Relaxed structures: I4/mmm OsAl2(101) on P-4m2 Si3Ge(112) [diamond structure (110)]

6 cells of OsAl2(101) on 2 of Si3Ge(112), with [010] along [20-1]; the film is strained by +0.9% and +0.4% in the plane and −0.2% along its normal. The learned potential PET-MAD placed the film on the substrate, for up to three pairs of terminations. DFT then relaxed up to 6 Å on each side of the interface, with the rest of the substrate held and the rest of the film rigid, and the same atoms of each slab alone.

The interface (96 Al, 24 Ge, 8 H, 48 Os and 72 Si atoms), relaxed in r2SCAN+rVV10:
248
Lattice="5.4703 7.7543 0 -5.4703 7.7543 0 0 0 60.48" pbc="T T F"
H 0.528 3.796 6.973
H -1.846 5.804 6.957
H 3.625 5.804 6.957
H -4.986 7.722 7
H 0.485 7.722 7
H -1.89 9.593 6.987
H 3.58 9.593 6.987
H 0.528 11.55 6.973
Si 1.407 3.798 8.181
Ge -2.754 5.775 8.197
Ge 2.717 5.775 8.197
Si -4.117 7.719 8.216
Si 1.353 7.719 8.216
Si -2.747 9.62 8.214
Si 2.723 9.62 8.214
Si 1.407 11.552 8.181
Ge 0.006 3.818 10.109
Si -1.374 5.774 10.136
Si -0.004 7.686 10.128
Si -1.356 9.607 10.101
Si 4.115 9.607 10.101
Ge 0.006 11.573 10.109
Si -1.374 13.529 10.136
Si -0.004 15.441 10.128
Si -4.096 7.663 12.033
Si 1.374 7.663 12.033
Si 1.366 3.836 12.075
Si -2.733 5.747 12.057
Si 2.737 5.747 12.057
Ge -2.736 9.629 12.052
Ge 2.735 9.629 12.052
Si 1.366 11.59 12.075
Si 0 3.805 13.989
Si -1.368 5.724 13.97
Ge 0 7.682 13.989
Si -1.368 9.64 14.008
Si 4.103 9.64 14.008
Si 0 11.559 13.989
Si -1.368 13.478 13.97
Ge 0 15.436 13.989
Si 1.368 3.794 15.908
Ge -2.735 5.752 15.928
Ge 2.735 5.752 15.928
Si -4.103 7.71 15.947
Si 1.368 7.71 15.947
Si -2.735 9.629 15.928
Si 2.735 9.629 15.928
Si 1.368 11.549 15.908
Si -1.368 9.619 17.847
Si 4.103 9.619 17.847
Ge 0 3.823 17.866
Si -1.368 5.781 17.886
Si 0 7.7 17.866
Ge 0 11.577 17.866
Si -1.368 13.535 17.886
Si 0 15.454 17.866
Si 1.368 3.851 19.824
Si -2.735 5.77 19.805
Si 2.735 5.77 19.805
Si -4.103 7.69 19.786
Si 1.368 7.69 19.786
Ge -2.735 9.648 19.805
Ge 2.735 9.648 19.805
Si 1.368 11.605 19.824
Si 0 3.841 21.743
Si -1.368 5.76 21.724
Ge 0 7.718 21.743
Si 0 11.595 21.743
Si -1.368 13.514 21.724
Ge 0 15.472 21.743
Si -1.368 9.676 21.763
Si 4.103 9.676 21.763
Si 1.368 3.831 23.663
Ge -2.735 5.788 23.682
Ge 2.735 5.788 23.682
Si -4.103 7.746 23.701
Si 1.368 7.746 23.701
Si -2.735 9.666 23.682
Si 2.735 9.666 23.682
Si 1.368 11.585 23.663
Si 5.384 7.749 25.473
Si 0.007 7.717 25.627
Si -1.349 9.627 25.561
Ge -0.009 11.567 25.617
Si -1.341 13.56 25.629
Ge 0.011 3.828 25.65
Si -1.357 5.764 25.676
Si 4.037 9.659 25.705
Si -4.059 7.636 27.18
Ge -2.78 9.608 27.445
Si 1.522 3.946 27.511
Si -2.86 5.667 27.504
Si 2.819 5.87 27.579
Si 1.371 7.716 27.561
Si 1.259 11.53 27.628
Ge 2.795 9.694 27.867
Ge -5.312 7.689 29.081
Ge -0.321 7.39 29.295
Si -1.477 9.382 29.411
Si -0.695 2.027 29.623
Si 0.011 11.262 29.649
Si 0.773 3.864 29.694
Si -2.085 5.82 29.693
Si 3.84 6.234 29.688
Al 1.157 6.657 31.018
Al -3.773 8.033 30.974
Al 2.6 9.359 31.071
Al 0.168 13.308 31.147
Al -1.061 4.211 31.234
Al -1.999 10.904 31.201
Os -1.41 8.493 31.925
Os 1.403 4.401 31.997
Os -2.981 5.793 31.986
Os 3.319 6.996 31.995
Os 0.522 10.934 32.01
Os -0.528 1.912 32.087
Al -0.679 6.068 33.018
Al 1.033 8.598 32.997
Al -3.549 9.802 32.993
Al 2.88 11.121 33.065
Al -1.579 12.514 33.086
Al 0.191 15.118 33.052
Al 1.813 6.156 33.923
Al -2.751 7.445 33.929
Al -0.989 10.049 33.921
Al 0.927 12.63 33.933
Al -0.05 3.594 33.965
Al 3.567 8.72 33.963
Os 2.363 3.815 34.944
Os -0.386 7.706 34.936
Os 0.519 1.243 34.98
Os -2.184 5.114 34.958
Os 4.183 6.415 34.967
Os 1.427 10.263 34.967
Al 0.204 5.352 35.95
Al -4.355 6.645 35.95
Al -2.545 9.224 35.949
Al -0.708 11.805 35.942
Al -1.63 2.759 35.957
Al 2.014 7.926 35.96
Al 0.884 2.933 36.901
Al 2.707 5.518 36.901
Al -1.852 6.81 36.901
Al 4.53 8.102 36.901
Al -0.028 9.395 36.901
Al 1.795 11.979 36.901
Os -1.292 4.451 37.895
Os 0.532 7.036 37.895
Os -4.027 8.328 37.895
Os 2.355 9.621 37.895
Os -2.203 10.913 37.895
Os -0.38 13.498 37.895
Al -0.737 2.095 38.891
Al 1.087 4.68 38.891
Al -3.472 5.973 38.891
Al 2.91 7.265 38.891
Al -1.648 8.557 38.891
Al 0.175 11.142 38.891
Al -0.931 6.157 39.838
Al 0.893 8.742 39.838
Al -3.666 10.034 39.838
Al 2.716 11.327 39.838
Al -1.843 12.619 39.838
Al -0.019 15.204 39.838
Os -0.371 3.799 40.832
Os 1.452 6.383 40.832
Os -3.106 7.676 40.832
Os 3.276 8.968 40.832
Os -1.283 10.26 40.832
Os 0.541 12.845 40.832
Al 0.184 1.443 41.828
Al 2.008 4.027 41.828
Al -2.551 5.32 41.828
Al 3.831 6.612 41.828
Al -0.728 7.905 41.828
Al 1.096 10.489 41.828
Al -1.833 2.92 42.775
Al -0.01 5.505 42.775
Al -4.569 6.797 42.775
Al 1.813 8.089 42.775
Al -2.745 9.382 42.775
Al -0.922 11.967 42.775
Os 0.55 3.146 43.769
Os 2.373 5.731 43.769
Os -2.185 7.023 43.769
Os 4.197 8.316 43.769
Os -0.362 9.608 43.769
Os 1.461 12.193 43.769
Al -1.63 4.667 44.765
Al 0.193 7.252 44.765
Al -4.365 8.544 44.765
Al 2.017 9.837 44.765
Al -2.542 11.129 44.765
Al -0.718 13.714 44.765
Al -0.913 2.267 45.712
Al 0.911 4.852 45.712
Al -3.648 6.144 45.712
Al 2.734 7.437 45.712
Al -1.824 8.729 45.712
Al -0.001 11.314 45.712
Os 1.47 2.493 46.706
Os 3.294 5.078 46.706
Os -1.265 6.37 46.706
Os 5.117 7.663 46.706
Os 0.559 8.955 46.706
Os 2.382 11.54 46.706
Al -0.709 4.015 47.702
Al 1.114 6.599 47.702
Al -3.445 7.892 47.702
Al 2.937 9.184 47.702
Al -1.621 10.477 47.702
Al 0.202 13.061 47.702
Al 0.004 1.579 48.672
Al 1.828 4.164 48.672
Al -2.731 5.456 48.672
Al 3.651 6.749 48.672
Al -0.907 8.041 48.672
Al 0.916 10.626 48.672
Os -2.156 3.109 49.622
Os -0.333 5.694 49.622
Os -4.891 6.986 49.622
Os 1.491 8.278 49.622
Os -3.068 9.571 49.622
Os -1.244 12.156 49.622
Al 0.23 3.354 50.706
Al 2.053 5.939 50.706
Al -2.506 7.231 50.706
Al 3.876 8.523 50.706
Al -0.682 9.816 50.706
Al 1.141 12.401 50.706
Al -1.78 4.781 51.617
Al 0.044 7.366 51.617
Al -4.515 8.658 51.617
Al 1.867 9.95 51.617
Al -2.692 11.243 51.617
Al -0.868 13.828 51.617
Os -1.213 2.44 52.548
Os 0.611 5.025 52.548
Os -3.948 6.318 52.548
Os 2.434 7.61 52.548
Os -2.124 8.902 52.548
Os -0.301 11.487 52.548
Al 1.095 2.743 53.524
Al 2.918 5.328 53.524
Al -1.64 6.62 53.524
Al 4.742 7.913 53.524
Al 0.183 9.205 53.524
Al 2.007 11.79 53.524

The strained slab of I4/mmm OsAl2(101) alone (96 Al and 48 Os atoms), relaxed in r2SCAN+rVV10:
144
Lattice="5.4703 7.7543 0 -5.4703 7.7543 0 0 0 35.84" pbc="T T F"
Al -0.909 4.168 6.749
Al 0.914 6.753 6.749
Al -3.645 8.045 6.749
Al 2.737 9.338 6.749
Al -1.821 10.63 6.749
Al 0.002 13.215 6.749
Os -0.389 1.862 7.669
Os 1.434 4.447 7.669
Os -3.124 5.74 7.669
Os 3.258 7.032 7.669
Os -1.301 8.324 7.669
Os 0.523 10.909 7.669
Al -0.743 5.99 8.623
Al 1.081 8.575 8.623
Al -3.478 9.867 8.623
Al 2.904 11.16 8.623
Al -1.654 12.452 8.623
Al 0.169 15.037 8.623
Al -0.022 3.541 9.554
Al 1.801 6.126 9.554
Al -2.758 7.418 9.554
Al 3.624 8.71 9.554
Al -0.934 10.003 9.554
Al 0.889 12.588 9.554
Os 0.559 1.19 10.593
Os 2.383 3.775 10.593
Os -2.176 5.067 10.593
Os 4.206 6.359 10.593
Os -0.352 7.652 10.593
Os 1.471 10.237 10.593
Al -1.6 2.72 11.564
Al 0.223 5.305 11.564
Al -4.335 6.597 11.564
Al 2.047 7.889 11.564
Al -2.512 9.182 11.564
Al -0.689 11.767 11.564
Al 0.908 2.891 12.52
Al 2.731 5.476 12.52
Al -1.827 6.768 12.52
Al 4.554 8.061 12.52
Al -0.004 9.353 12.52
Al 1.819 11.938 12.52
Os -1.268 4.41 13.514
Os 0.556 6.995 13.514
Os -4.003 8.287 13.514
Os 2.379 9.579 13.514
Os -2.179 10.872 13.514
Os -0.356 13.457 13.514
Al -0.713 2.054 14.509
Al 1.111 4.639 14.509
Al -3.448 5.931 14.509
Al 2.934 7.223 14.509
Al -1.624 8.516 14.509
Al 0.199 11.101 14.509
Al -0.907 6.116 15.457
Al 0.917 8.701 15.457
Al -3.642 9.993 15.457
Al 2.74 11.285 15.457
Al -1.819 12.578 15.457
Al 0.005 15.163 15.457
Os -0.347 3.757 16.451
Os 1.476 6.342 16.451
Os -3.082 7.634 16.451
Os 3.3 8.927 16.451
Os -1.259 10.219 16.451
Os 0.565 12.804 16.451
Al 0.208 1.401 17.447
Al 2.032 3.986 17.447
Al -2.527 5.278 17.447
Al 3.855 6.571 17.447
Al -0.704 7.863 17.447
Al 1.12 10.448 17.447
Al -1.809 2.878 18.394
Al 0.014 5.463 18.394
Al -4.545 6.756 18.394
Al 1.837 8.048 18.394
Al -2.721 9.34 18.394
Al -0.898 11.925 18.394
Os 0.574 3.105 19.388
Os 2.397 5.689 19.388
Os -2.161 6.982 19.388
Os 4.221 8.274 19.388
Os -0.338 9.566 19.388
Os 1.485 12.151 19.388
Al -1.606 4.626 20.384
Al 0.217 7.211 20.384
Al -4.341 8.503 20.384
Al 2.041 9.795 20.384
Al -2.518 11.088 20.384
Al -0.694 13.673 20.384
Al -0.889 2.226 21.331
Al 0.935 4.811 21.331
Al -3.624 6.103 21.331
Al 2.758 7.395 21.331
Al -1.8 8.688 21.331
Al 0.023 11.273 21.331
Os 1.494 2.452 22.325
Os 3.318 5.037 22.325
Os -1.241 6.329 22.325
Os 5.141 7.622 22.325
Os 0.583 8.914 22.325
Os 2.406 11.499 22.325
Al -0.685 3.973 23.321
Al 1.138 6.558 23.321
Al -3.421 7.851 23.321
Al 2.962 9.143 23.321
Al -1.597 10.435 23.321
Al 0.226 13.02 23.321
Al 0.028 1.538 24.291
Al 1.852 4.122 24.291
Al -2.707 5.415 24.291
Al 3.675 6.707 24.291
Al -0.883 8 24.291
Al 0.94 10.584 24.291
Os -2.132 3.067 25.241
Os -0.309 5.652 25.241
Os -4.867 6.945 25.241
Os 1.515 8.237 25.241
Os -3.044 9.529 25.241
Os -1.22 12.114 25.241
Al 0.254 3.312 26.325
Al 2.077 5.897 26.325
Al -2.482 7.19 26.325
Al 3.9 8.482 26.325
Al -0.658 9.774 26.325
Al 1.165 12.359 26.325
Al -1.756 4.74 27.236
Al 0.068 7.324 27.236
Al -4.491 8.617 27.236
Al 1.891 9.909 27.236
Al -2.668 11.201 27.236
Al -0.844 13.786 27.236
Os -1.189 2.399 28.167
Os 0.635 4.984 28.167
Os -3.924 6.276 28.167
Os 2.458 7.569 28.167
Os -2.1 8.861 28.167
Os -0.277 11.446 28.167
Al 1.119 2.702 29.143
Al 2.942 5.287 29.143
Al -1.616 6.579 29.143
Al 4.766 7.871 29.143
Al 0.207 9.164 29.143
Al 2.031 11.749 29.143
